Relaxed structures from a DFT study of the reaction GeH3* → GeH2* + H* (decomposition of an adsorbed fragment; the group's H moves to a surface Si atom that is three or more bonds from its site, and its Ge atom bonds to a surface Si atom that is two bonds from its site) at the two atoms of one dimer (Si-GeH3 and Si-H) on otherwise clean Si(001)-2×1, with one P atom just under the site

They can include metastable forms and reference structures, such as a clean host or a free molecule. Learned potentials proposed many of the starting structures, and made any amorphous part.

A slab (GeH36PSi111, net moment 1 μB), relaxed in r2SCAN+rVV10 with the first 64 atoms held:
149
Lattice="15.3748 0 0 0 15.3748 0 0 0 25" pbc="T T F"
H 1.922 0.789 6
H 5.766 0.789 6
H 9.609 0.789 6
H 13.453 0.789 6
H 1.922 3.055 6
H 5.766 3.055 6
H 9.609 3.055 6
H 13.453 3.055 6
H 1.922 4.633 6
H 5.766 4.633 6
H 9.609 4.633 6
H 13.453 4.633 6
H 1.922 6.899 6
H 5.766 6.899 6
H 9.609 6.899 6
H 13.453 6.899 6
H 1.922 8.476 6
H 5.766 8.476 6
H 9.609 8.476 6
H 13.453 8.476 6
H 1.922 10.742 6
H 5.766 10.742 6
H 9.609 10.742 6
H 13.453 10.742 6
H 1.922 12.32 6
H 5.766 12.32 6
H 9.609 12.32 6
H 13.453 12.32 6
H 1.922 14.586 6
H 5.766 14.586 6
H 9.609 14.586 6
H 13.453 14.586 6
Si 1.922 1.922 6.968
Si 5.766 1.922 6.968
Si 9.609 1.922 6.968
Si 13.453 1.922 6.968
Si 1.922 5.766 6.968
Si 5.766 5.766 6.968
Si 9.609 5.766 6.968
Si 13.453 5.766 6.968
Si 1.922 9.609 6.968
Si 5.766 9.609 6.968
Si 9.609 9.609 6.968
Si 13.453 9.609 6.968
Si 1.922 13.453 6.968
Si 5.766 13.453 6.968
Si 9.609 13.453 6.968
Si 13.453 13.453 6.968
Si 0 1.922 8.327
Si 3.844 1.922 8.327
Si 7.687 1.922 8.327
Si 11.531 1.922 8.327
Si 0 5.766 8.327
Si 3.844 5.766 8.327
Si 7.687 5.766 8.327
Si 11.531 5.766 8.327
Si 0 9.609 8.327
Si 3.844 9.609 8.327
Si 7.687 9.609 8.327
Si 11.531 9.609 8.327
Si 0 13.453 8.327
Si 3.844 13.453 8.327
Si 7.687 13.453 8.327
Si 11.531 13.453 8.327
Si 3.862 0 9.691
Si 7.633 0.001 9.69
Si 11.542 -0.001 9.69
Si 15.306 0 9.683
Si 3.905 3.845 9.679
Si 7.674 3.841 9.677
Si 11.59 3.847 9.687
Si 15.356 3.845 9.687
Si 3.86 7.684 9.685
Si 7.636 7.689 9.672
Si 11.564 7.686 9.678
Si 15.316 7.687 9.683
Si 3.899 11.534 9.678
Si 7.669 11.532 9.683
Si 11.586 11.53 9.687
Si 15.348 11.53 9.687
Si 1.887 -0.001 10.941
Si 1.955 3.84 10.94
Si 9.626 3.822 10.946
Si 1.896 7.683 10.947
Si 9.591 7.694 10.924
Si 1.946 11.531 10.937
Si 9.629 11.532 10.95
Si 9.581 0.007 10.964
Si 5.743 0.003 11.147
Si 13.42 0.005 11.146
Si 5.799 3.82 11.128
Si 13.479 3.844 11.146
Si 5.755 7.702 11.126
Si 13.433 7.686 11.145
Si 5.786 11.55 11.128
Si 13.471 11.525 11.151
Si 9.67 5.766 12.218
Si 1.918 1.921 12.27
Si 9.599 1.921 12.301
Si 1.953 5.758 12.272
Si 1.917 9.611 12.267
Si 9.642 9.604 12.25
Si 1.915 13.45 12.268
Si 9.61 13.451 12.281
Si 5.786 5.761 12.505
Si 5.739 9.628 12.522
Si 5.77 1.92 12.564
Si 13.432 1.926 12.559
Si 13.441 5.766 12.551
Si 13.435 9.602 12.564
Si 5.767 13.457 12.56
Si 13.442 13.454 12.551
P 7.862 5.738 13.634
Si 7.781 9.559 13.721
Si 0.096 1.819 13.8
Si 7.8 1.891 13.801
Si 3.736 2.03 13.803
Si 11.412 2.072 13.83
Si 3.778 5.653 13.825
Si 11.397 5.679 13.801
Si 0.116 5.865 13.796
Si 0.102 9.501 13.802
Si 3.732 9.731 13.8
Si 11.39 9.651 13.81
Si 3.731 13.349 13.801
Si 11.419 13.362 13.812
Si 0.097 13.557 13.803
Si 7.795 13.572 13.82
Si 2.841 0.003 14.534
Si 10.555 0.032 14.537
Si 0.997 3.84 14.541
Si 2.877 7.69 14.532
Si 0.987 11.531 14.539
Si 8.714 11.547 14.554
Si 8.54 3.877 14.859
Si 8.409 7.609 14.898
Si 10.818 7.655 14.948
Si 8.333 0.043 15.218
Si 0.654 7.681 15.247
Si 10.926 11.512 15.227
Si 0.617 0.002 15.255
Si 3.227 3.837 15.276
Si 10.906 3.898 15.302
Si 3.214 11.539 15.269
H 11.233 7.639 16.382
H 5.738 7.224 16.611
Ge 7.225 7.37 16.944
H 7.686 6.145 17.72
H 7.422 8.625 17.786

A slab (GeH36PSi111, net moment 1 μB), relaxed in r2SCAN+rVV10 with the first 64 atoms held:
149
Lattice="15.3748 0 0 0 15.3748 0 0 0 25" pbc="T T F"
H 1.922 0.789 6
H 5.766 0.789 6
H 9.609 0.789 6
H 13.453 0.789 6
H 1.922 3.055 6
H 5.766 3.055 6
H 9.609 3.055 6
H 13.453 3.055 6
H 1.922 4.633 6
H 5.766 4.633 6
H 9.609 4.633 6
H 13.453 4.633 6
H 1.922 6.899 6
H 5.766 6.899 6
H 9.609 6.899 6
H 13.453 6.899 6
H 1.922 8.476 6
H 5.766 8.476 6
H 9.609 8.476 6
H 13.453 8.476 6
H 1.922 10.742 6
H 5.766 10.742 6
H 9.609 10.742 6
H 13.453 10.742 6
H 1.922 12.32 6
H 5.766 12.32 6
H 9.609 12.32 6
H 13.453 12.32 6
H 1.922 14.586 6
H 5.766 14.586 6
H 9.609 14.586 6
H 13.453 14.586 6
Si 1.922 1.922 6.968
Si 5.766 1.922 6.968
Si 9.609 1.922 6.968
Si 13.453 1.922 6.968
Si 1.922 5.766 6.968
Si 5.766 5.766 6.968
Si 9.609 5.766 6.968
Si 13.453 5.766 6.968
Si 1.922 9.609 6.968
Si 5.766 9.609 6.968
Si 9.609 9.609 6.968
Si 13.453 9.609 6.968
Si 1.922 13.453 6.968
Si 5.766 13.453 6.968
Si 9.609 13.453 6.968
Si 13.453 13.453 6.968
Si 0 1.922 8.327
Si 3.844 1.922 8.327
Si 7.687 1.922 8.327
Si 11.531 1.922 8.327
Si 0 5.766 8.327
Si 3.844 5.766 8.327
Si 7.687 5.766 8.327
Si 11.531 5.766 8.327
Si 0 9.609 8.327
Si 3.844 9.609 8.327
Si 7.687 9.609 8.327
Si 11.531 9.609 8.327
Si 0 13.453 8.327
Si 3.844 13.453 8.327
Si 7.687 13.453 8.327
Si 11.531 13.453 8.327
Si 3.907 -0.001 9.682
Si 11.585 0 9.691
Si 15.35 0.001 9.691
Si 3.867 3.847 9.689
Si 7.641 3.843 9.681
Si 11.553 3.844 9.686
Si 15.319 3.844 9.682
Si 3.9 7.686 9.676
Si 7.66 7.69 9.666
Si 11.585 7.683 9.683
Si 15.356 7.686 9.686
Si 3.861 11.533 9.685
Si 7.63 11.53 9.685
Si 11.546 11.531 9.684
Si 15.311 11.532 9.68
Si 7.677 15.373 9.688
Si 1.951 0.002 10.939
Si 1.9 3.847 10.946
Si 1.953 7.689 10.942
Si 9.614 7.688 10.925
Si 1.889 11.536 10.939
Si 9.635 -0.001 10.965
Si 9.589 3.818 10.953
Si 9.585 11.527 10.951
Si 5.795 -0.001 11.137
Si 5.758 3.828 11.139
Si 13.434 3.833 11.138
Si 5.791 7.709 11.124
Si 13.473 7.682 11.139
Si 5.739 11.54 11.139
Si 13.424 11.536 11.137
Si 13.472 0.006 11.155
Si 9.626 5.762 12.226
Si 9.573 9.597 12.249
Si 1.925 1.923 12.27
Si 9.626 1.91 12.302
Si 1.958 5.771 12.274
Si 1.918 9.613 12.264
Si 9.599 13.444 12.284
Si 1.918 13.456 12.268
Si 5.798 5.778 12.512
Si 13.461 5.755 12.538
Si 5.759 9.62 12.541
Si 13.455 9.609 12.537
Si 5.778 1.91 12.551
Si 13.436 1.929 12.573
Si 5.769 13.458 12.556
Si 13.442 13.451 12.556
P 7.849 5.723 13.664
Si 3.747 1.81 13.797
Si 11.404 1.875 13.828
Si 0.107 2.033 13.802
Si 7.794 2.064 13.806
Si 0.123 5.653 13.8
Si 11.408 5.744 13.765
Si 3.786 5.877 13.826
Si 3.734 9.509 13.795
Si 11.405 9.567 13.754
Si 0.103 9.718 13.802
Si 7.794 9.652 13.768
Si 0.101 13.347 13.803
Si 7.792 13.361 13.818
Si 3.736 13.566 13.801
Si 11.417 13.568 13.819
Si 0.987 0.002 14.535
Si 8.681 0.037 14.542
Si 2.885 3.842 14.539
Si 0.996 7.687 14.527
Si 2.853 11.537 14.535
Si 10.486 11.561 14.534
Si 10.634 3.84 14.865
Si 8.32 7.631 14.89
Si 10.728 7.655 14.964
Si 10.898 0.022 15.232
Si 8.242 3.961 15.219
Si 8.276 11.494 15.231
Si 3.212 0.002 15.261
Si 0.659 3.843 15.259
Si 3.219 7.7 15.262
Si 0.627 11.532 15.259
H 11.201 7.668 16.378
H 5.98 6.608 16.851
Ge 7.309 7.334 17.028
H 7.048 8.718 17.616
H 8.207 6.547 17.971

A slab (GeH38PSi111, net moment 1 μB), relaxed in r2SCAN+rVV10 with the first 64 atoms held:
151
Lattice="15.3748 0 0 0 15.3748 0 0 0 25" pbc="T T F"
H 1.922 0.789 6
H 5.766 0.789 6
H 9.609 0.789 6
H 13.453 0.789 6
H 1.922 3.055 6
H 5.766 3.055 6
H 9.609 3.055 6
H 13.453 3.055 6
H 1.922 4.633 6
H 5.766 4.633 6
H 9.609 4.633 6
H 13.453 4.633 6
H 1.922 6.899 6
H 5.766 6.899 6
H 9.609 6.899 6
H 13.453 6.899 6
H 1.922 8.476 6
H 5.766 8.476 6
H 9.609 8.476 6
H 13.453 8.476 6
H 1.922 10.742 6
H 5.766 10.742 6
H 9.609 10.742 6
H 13.453 10.742 6
H 1.922 12.32 6
H 5.766 12.32 6
H 9.609 12.32 6
H 13.453 12.32 6
H 1.922 14.586 6
H 5.766 14.586 6
H 9.609 14.586 6
H 13.453 14.586 6
Si 1.922 1.922 6.968
Si 5.766 1.922 6.968
Si 9.609 1.922 6.968
Si 13.453 1.922 6.968
Si 1.922 5.766 6.968
Si 5.766 5.766 6.968
Si 9.609 5.766 6.968
Si 13.453 5.766 6.968
Si 1.922 9.609 6.968
Si 5.766 9.609 6.968
Si 9.609 9.609 6.968
Si 13.453 9.609 6.968
Si 1.922 13.453 6.968
Si 5.766 13.453 6.968
Si 9.609 13.453 6.968
Si 13.453 13.453 6.968
Si 0 1.922 8.327
Si 3.844 1.922 8.327
Si 7.687 1.922 8.327
Si 11.531 1.922 8.327
Si 0 5.766 8.327
Si 3.844 5.766 8.327
Si 7.687 5.766 8.327
Si 11.531 5.766 8.327
Si 0 9.609 8.327
Si 3.844 9.609 8.327
Si 7.687 9.609 8.327
Si 11.531 9.609 8.327
Si 0 13.453 8.327
Si 3.844 13.453 8.327
Si 7.687 13.453 8.327
Si 11.531 13.453 8.327
Si 3.884 0 9.694
Si 7.657 0.002 9.698
Si 11.556 0.007 9.71
Si 15.344 0.001 9.696
Si 3.858 3.842 9.678
Si 7.645 3.84 9.666
Si 11.594 3.838 9.664
Si 15.352 3.844 9.684
Si 3.882 7.69 9.666
Si 7.661 7.692 9.661
Si 11.608 7.693 9.666
Si 15.354 7.688 9.673
Si 3.861 11.53 9.694
Si 7.638 11.53 9.696
Si 11.54 11.524 9.702
Si 15.328 11.529 9.691
Si 9.62 3.795 10.891
Si 1.938 7.691 10.933
Si 9.636 7.731 10.888
Si 9.596 0.015 11.003
Si 1.922 3.847 10.977
Si 1.904 11.529 10.971
Si 9.578 11.517 10.993
Si 1.931 15.372 10.967
Si 5.753 3.804 11.104
Si 13.464 3.836 11.127
Si 5.776 7.728 11.096
Si 13.482 7.694 11.133
Si 5.748 11.541 11.148
Si 13.431 11.526 11.142
Si 13.454 0.004 11.158
Si 5.776 15.365 11.154
Si 9.728 5.764 12.081
Si 1.906 1.919 12.294
Si 9.571 1.957 12.324
Si 1.946 5.786 12.262
Si 1.89 9.594 12.261
Si 9.56 9.574 12.313
Si 1.905 13.452 12.297
Si 9.557 13.451 12.316
Si 5.76 5.769 12.416
Si 13.525 5.763 12.513
Si 5.762 9.613 12.548
Si 5.729 1.922 12.561
Si 13.458 1.935 12.563
Si 13.473 9.604 12.554
Si 5.745 13.447 12.579
Si 13.46 13.446 12.555
P 7.892 5.77 13.399
Si 11.451 5.768 13.684
Si 3.714 1.799 13.818
Si 0.104 2.021 13.822
Si 7.737 2.004 13.833
Si 11.406 1.97 13.796
Si 0.169 5.716 13.794
Si 3.79 5.803 13.786
Si 3.724 9.58 13.756
Si 11.419 9.553 13.78
Si 0.129 9.655 13.806
Si 0.098 13.352 13.822
Si 7.767 13.373 13.84
Si 11.423 13.467 13.794
Si 3.715 13.561 13.821
Si 7.761 9.596 13.851
Si 2.845 3.814 14.549
Si 10.464 11.506 14.604
Si 2.813 11.559 14.562
Si 0.942 15.372 14.592
Si 8.375 0.015 14.921
Si 10.672 0.028 14.864
Si 10.765 3.925 14.948
Si 8.356 4.084 14.905
Si 8.336 7.479 14.886
Si 10.744 7.614 14.937
Si 0.683 7.684 14.977
Si 3.09 7.697 15.012
Si 0.624 3.873 15.232
Si 0.591 11.503 15.238
Si 8.243 11.483 15.239
Si 3.184 15.369 15.275
H 11.224 4.011 16.365
H 11.209 7.548 16.353
H 0.18 7.669 16.383
H 3.652 7.704 16.394
Ge 7.587 5.785 16.5
H 6.054 5.773 16.567
H 8.144 5.788 17.924

A slab (GeH36PSi111, net moment 1 μB), relaxed in r2SCAN+rVV10 with the first 64 atoms held:
149
Lattice="15.3748 0 0 0 15.3748 0 0 0 25" pbc="T T F"
H 1.922 0.789 6
H 5.766 0.789 6
H 9.609 0.789 6
H 13.453 0.789 6
H 1.922 3.055 6
H 5.766 3.055 6
H 9.609 3.055 6
H 13.453 3.055 6
H 1.922 4.633 6
H 5.766 4.633 6
H 9.609 4.633 6
H 13.453 4.633 6
H 1.922 6.899 6
H 5.766 6.899 6
H 9.609 6.899 6
H 13.453 6.899 6
H 1.922 8.476 6
H 5.766 8.476 6
H 9.609 8.476 6
H 13.453 8.476 6
H 1.922 10.742 6
H 5.766 10.742 6
H 9.609 10.742 6
H 13.453 10.742 6
H 1.922 12.32 6
H 5.766 12.32 6
H 9.609 12.32 6
H 13.453 12.32 6
H 1.922 14.586 6
H 5.766 14.586 6
H 9.609 14.586 6
H 13.453 14.586 6
Si 1.922 1.922 6.968
Si 5.766 1.922 6.968
Si 9.609 1.922 6.968
Si 13.453 1.922 6.968
Si 1.922 5.766 6.968
Si 5.766 5.766 6.968
Si 9.609 5.766 6.968
Si 13.453 5.766 6.968
Si 1.922 9.609 6.968
Si 5.766 9.609 6.968
Si 9.609 9.609 6.968
Si 13.453 9.609 6.968
Si 1.922 13.453 6.968
Si 5.766 13.453 6.968
Si 9.609 13.453 6.968
Si 13.453 13.453 6.968
Si 0 1.922 8.327
Si 3.844 1.922 8.327
Si 7.687 1.922 8.327
Si 11.531 1.922 8.327
Si 0 5.766 8.327
Si 3.844 5.766 8.327
Si 7.687 5.766 8.327
Si 11.531 5.766 8.327
Si 0 9.609 8.327
Si 3.844 9.609 8.327
Si 7.687 9.609 8.327
Si 11.531 9.609 8.327
Si 0 13.453 8.327
Si 3.844 13.453 8.327
Si 7.687 13.453 8.327
Si 11.531 13.453 8.327
Si 3.906 0.001 9.688
Si 7.669 0 9.696
Si 11.552 0.007 9.71
Si 15.338 0.002 9.696
Si 3.864 3.841 9.682
Si 7.654 3.838 9.669
Si 11.585 3.836 9.667
Si 15.338 3.844 9.684
Si 3.883 7.691 9.669
Si 7.664 7.693 9.661
Si 11.602 7.694 9.669
Si 15.346 7.686 9.683
Si 3.866 11.531 9.693
Si 7.639 11.53 9.69
Si 11.534 11.524 9.697
Si 15.32 11.529 9.686
Si 1.945 0 10.938
Si 9.621 3.795 10.907
Si 1.937 7.688 10.938
Si 9.634 7.718 10.896
Si 9.6 0.024 11.012
Si 1.914 3.847 10.964
Si 1.898 11.53 10.957
Si 9.574 11.512 10.989
Si 5.762 3.805 11.107
Si 13.455 3.838 11.13
Si 5.778 7.725 11.095
Si 13.47 7.678 11.146
Si 5.752 11.543 11.146
Si 13.425 11.524 11.134
Si 5.793 0.001 11.156
Si 13.449 0.015 11.161
Si 9.746 5.76 12.102
Si 1.92 1.914 12.277
Si 9.594 1.958 12.35
Si 1.935 5.78 12.276
Si 1.88 9.598 12.267
Si 9.549 9.569 12.307
Si 9.561 13.448 12.304
Si 1.917 13.459 12.276
Si 5.792 5.769 12.42
Si 13.461 5.749 12.54
Si 5.773 9.615 12.546
Si 13.446 9.606 12.546
Si 13.449 13.444 12.542
Si 5.77 1.926 12.576
Si 13.418 1.943 12.573
Si 5.765 13.455 12.575
P 7.907 5.761 13.407
Si 3.73 9.582 13.75
Si 3.737 1.792 13.809
Si 0.092 2.023 13.799
Si 11.394 2.092 13.845
Si 0.126 5.697 13.787
Si 11.41 5.658 13.757
Si 3.807 5.804 13.777
Si 11.404 9.532 13.783
Si 0.099 9.671 13.8
Si 0.094 13.356 13.804
Si 7.784 13.378 13.845
Si 11.423 13.473 13.796
Si 3.73 13.579 13.818
Si 7.773 2.044 13.872
Si 7.765 9.577 13.861
Si 0.981 0.004 14.542
Si 2.845 3.809 14.524
Si 2.801 11.573 14.531
Si 10.448 11.502 14.565
Si 10.7 0.071 14.805
Si 8.415 0.024 14.896
Si 8.51 4.099 14.929
Si 8.337 7.466 14.898
Si 10.748 7.58 14.934
Si 0.689 7.682 14.896
Si 3.075 7.694 14.998
Si 0.635 3.856 15.212
Si 0.59 11.521 15.227
Si 8.243 11.48 15.234
Si 3.206 0.001 15.286
Si 10.901 3.932 15.287
H 11.199 7.574 16.356
H 3.629 7.705 16.381
H 6.036 5.739 16.462
Ge 7.575 5.75 16.484
H 8.04 5.813 17.94

A slab (GeH36PSi111, net moment 1 μB), relaxed in r2SCAN+rVV10 with the first 64 atoms held:
149
Lattice="15.3748 0 0 0 15.3748 0 0 0 25" pbc="T T F"
H 1.922 0.789 6
H 5.766 0.789 6
H 9.609 0.789 6
H 13.453 0.789 6
H 1.922 3.055 6
H 5.766 3.055 6
H 9.609 3.055 6
H 13.453 3.055 6
H 1.922 4.633 6
H 5.766 4.633 6
H 9.609 4.633 6
H 13.453 4.633 6
H 1.922 6.899 6
H 5.766 6.899 6
H 9.609 6.899 6
H 13.453 6.899 6
H 1.922 8.476 6
H 5.766 8.476 6
H 9.609 8.476 6
H 13.453 8.476 6
H 1.922 10.742 6
H 5.766 10.742 6
H 9.609 10.742 6
H 13.453 10.742 6
H 1.922 12.32 6
H 5.766 12.32 6
H 9.609 12.32 6
H 13.453 12.32 6
H 1.922 14.586 6
H 5.766 14.586 6
H 9.609 14.586 6
H 13.453 14.586 6
Si 1.922 1.922 6.968
Si 5.766 1.922 6.968
Si 9.609 1.922 6.968
Si 13.453 1.922 6.968
Si 1.922 5.766 6.968
Si 5.766 5.766 6.968
Si 9.609 5.766 6.968
Si 13.453 5.766 6.968
Si 1.922 9.609 6.968
Si 5.766 9.609 6.968
Si 9.609 9.609 6.968
Si 13.453 9.609 6.968
Si 1.922 13.453 6.968
Si 5.766 13.453 6.968
Si 9.609 13.453 6.968
Si 13.453 13.453 6.968
Si 0 1.922 8.327
Si 3.844 1.922 8.327
Si 7.687 1.922 8.327
Si 11.531 1.922 8.327
Si 0 5.766 8.327
Si 3.844 5.766 8.327
Si 7.687 5.766 8.327
Si 11.531 5.766 8.327
Si 0 9.609 8.327
Si 3.844 9.609 8.327
Si 7.687 9.609 8.327
Si 11.531 9.609 8.327
Si 0 13.453 8.327
Si 3.844 13.453 8.327
Si 7.687 13.453 8.327
Si 11.531 13.453 8.327
Si 3.878 0.001 9.688
Si 7.657 0.002 9.693
Si 11.556 0.006 9.71
Si 15.342 0.001 9.692
Si 3.857 3.842 9.678
Si 7.639 3.84 9.666
Si 11.594 3.837 9.663
Si 15.354 3.843 9.68
Si 3.873 7.689 9.671
Si 7.654 7.691 9.66
Si 11.608 7.694 9.668
Si 15.367 7.688 9.682
Si 3.861 11.53 9.693
Si 7.641 11.529 9.7
Si 11.54 11.525 9.704
Si 15.325 11.53 9.688
Si 9.618 3.797 10.884
Si 9.629 7.733 10.885
Si 1.926 -0.001 10.962
Si 9.593 0.01 11.002
Si 1.919 3.843 10.974
Si 1.943 7.691 10.967
Si 1.9 11.534 10.964
Si 9.582 11.52 11.002
Si 5.773 -0.001 11.138
Si 5.75 3.813 11.109
Si 13.467 3.835 11.119
Si 5.772 7.717 11.097
Si 13.488 7.695 11.132
Si 13.432 11.527 11.144
Si 13.455 0.004 11.155
Si 5.748 11.532 11.15
Si 9.729 5.765 12.078
Si 1.915 1.916 12.285
Si 9.579 1.957 12.315
Si 1.974 5.77 12.285
Si 1.912 9.613 12.282
Si 9.578 9.573 12.315
Si 1.909 13.455 12.284
Si 9.588 13.452 12.329
Si 5.742 5.769 12.439
Si 13.527 5.761 12.505
Si 5.726 1.922 12.552
Si 13.47 1.937 12.555
Si 5.722 9.6 12.551
Si 13.467 9.6 12.556
Si 13.468 13.449 12.558
Si 5.724 13.457 12.556
P 7.894 5.765 13.396
Si 11.457 5.763 13.676
Si 3.717 1.808 13.808
Si 0.115 2.03 13.817
Si 7.739 2.019 13.82
Si 11.417 1.973 13.783
Si 0.155 5.664 13.804
Si 3.787 5.873 13.835
Si 3.713 9.506 13.808
Si 7.737 9.506 13.82
Si 11.414 9.562 13.784
Si 0.112 9.709 13.818
Si 0.109 13.35 13.816
Si 11.435 13.449 13.806
Si 7.745 13.456 13.813
Si 3.711 13.562 13.812
Si 0.972 0.001 14.536
Si 2.893 3.845 14.53
Si 1.002 7.69 14.53
Si 2.854 11.534 14.53
Si 8.43 0.049 14.908
Si 10.741 0.029 14.882
Si 10.774 3.921 14.942
Si 8.366 4.082 14.901
Si 8.371 7.447 14.9
Si 10.778 7.609 14.94
Si 8.424 11.482 14.902
Si 10.734 11.501 14.89
Si 3.196 -0.001 15.273
Si 0.669 3.851 15.263
Si 3.226 7.695 15.276
Si 0.635 11.53 15.264
H 11.234 4.007 16.359
H 11.232 7.524 16.359
H 6.043 5.773 16.539
Ge 7.576 5.766 16.501
H 8.121 5.766 17.93

A slab (GeH36PSi111, net moment 1 μB), relaxed in r2SCAN+rVV10 with the first 64 atoms held:
149
Lattice="15.3748 0 0 0 15.3748 0 0 0 25" pbc="T T F"
H 1.922 0.789 6
H 5.766 0.789 6
H 9.609 0.789 6
H 13.453 0.789 6
H 1.922 3.055 6
H 5.766 3.055 6
H 9.609 3.055 6
H 13.453 3.055 6
H 1.922 4.633 6
H 5.766 4.633 6
H 9.609 4.633 6
H 13.453 4.633 6
H 1.922 6.899 6
H 5.766 6.899 6
H 9.609 6.899 6
H 13.453 6.899 6
H 1.922 8.476 6
H 5.766 8.476 6
H 9.609 8.476 6
H 13.453 8.476 6
H 1.922 10.742 6
H 5.766 10.742 6
H 9.609 10.742 6
H 13.453 10.742 6
H 1.922 12.32 6
H 5.766 12.32 6
H 9.609 12.32 6
H 13.453 12.32 6
H 1.922 14.586 6
H 5.766 14.586 6
H 9.609 14.586 6
H 13.453 14.586 6
Si 1.922 1.922 6.968
Si 5.766 1.922 6.968
Si 9.609 1.922 6.968
Si 13.453 1.922 6.968
Si 1.922 5.766 6.968
Si 5.766 5.766 6.968
Si 9.609 5.766 6.968
Si 13.453 5.766 6.968
Si 1.922 9.609 6.968
Si 5.766 9.609 6.968
Si 9.609 9.609 6.968
Si 13.453 9.609 6.968
Si 1.922 13.453 6.968
Si 5.766 13.453 6.968
Si 9.609 13.453 6.968
Si 13.453 13.453 6.968
Si 0 1.922 8.327
Si 3.844 1.922 8.327
Si 7.687 1.922 8.327
Si 11.531 1.922 8.327
Si 0 5.766 8.327
Si 3.844 5.766 8.327
Si 7.687 5.766 8.327
Si 11.531 5.766 8.327
Si 0 9.609 8.327
Si 3.844 9.609 8.327
Si 7.687 9.609 8.327
Si 11.531 9.609 8.327
Si 0 13.453 8.327
Si 3.844 13.453 8.327
Si 7.687 13.453 8.327
Si 11.531 13.453 8.327
Si 3.897 0.003 9.683
Si 7.654 0.002 9.689
Si 11.547 0.007 9.709
Si 15.337 0.002 9.694
Si 3.871 3.84 9.685
Si 7.66 3.835 9.674
Si 11.594 3.837 9.664
Si 15.344 3.844 9.683
Si 3.877 7.689 9.666
Si 7.661 7.692 9.659
Si 11.597 7.694 9.672
Si 15.341 7.687 9.684
Si 3.871 11.533 9.698
Si 7.648 11.531 9.696
Si 11.539 11.524 9.699
Si 15.321 11.529 9.687
Si 1.941 0.001 10.939
Si 9.635 3.792 10.907
Si 1.933 7.687 10.938
Si 9.625 7.721 10.898
Si 9.583 0.022 10.996
Si 1.919 3.846 10.965
Si 1.9 11.531 10.959
Si 9.586 11.51 10.999
Si 5.778 0.01 11.147
Si 5.768 3.799 11.116
Si 13.463 3.839 11.127
Si 5.773 7.718 11.086
Si 13.428 11.523 11.14
Si 13.446 0.012 11.155
Si 13.465 7.681 11.15
Si 5.763 11.551 11.154
Si 9.744 5.759 12.099
Si 1.922 1.914 12.278
Si 9.571 1.948 12.344
Si 1.935 5.78 12.276
Si 1.878 9.598 12.266
Si 9.573 9.569 12.318
Si 1.915 13.461 12.277
Si 9.561 13.453 12.298
Si 5.792 5.768 12.421
Si 13.462 5.747 12.54
Si 5.758 9.606 12.533
Si 13.446 13.451 12.542
Si 5.781 1.919 12.588
Si 13.426 1.94 12.563
Si 13.439 9.604 12.559
Si 5.763 13.476 12.573
P 7.908 5.744 13.409
Si 3.725 9.58 13.75
Si 3.739 1.79 13.811
Si 0.095 2.023 13.799
Si 11.406 2.098 13.841
Si 0.127 5.696 13.787
Si 11.408 5.658 13.751
Si 3.805 5.803 13.777
Si 7.746 9.501 13.837
Si 11.396 9.556 13.802
Si 0.098 9.671 13.8
Si 0.091 13.357 13.805
Si 11.415 13.443 13.784
Si 3.729 13.587 13.818
Si 7.783 13.561 13.837
Si 7.786 1.971 13.892
Si 0.978 0.003 14.545
Si 10.509 0.082 14.548
Si 2.846 3.807 14.523
Si 2.807 11.577 14.528
Si 8.478 4.063 14.916
Si 8.367 7.43 14.915
Si 10.779 7.581 14.939
Si 0.688 7.681 14.896
Si 8.395 11.52 14.87
Si 10.695 11.508 14.885
Si 3.074 7.692 14.999
Si 8.301 0.057 15.224
Si 0.635 3.856 15.211
Si 0.597 11.521 15.223
Si 3.202 0.004 15.291
Si 10.874 3.931 15.278
H 11.22 7.542 16.364
H 3.629 7.704 16.382
H 6.032 5.738 16.458
Ge 7.57 5.717 16.485
H 8.032 5.774 17.943
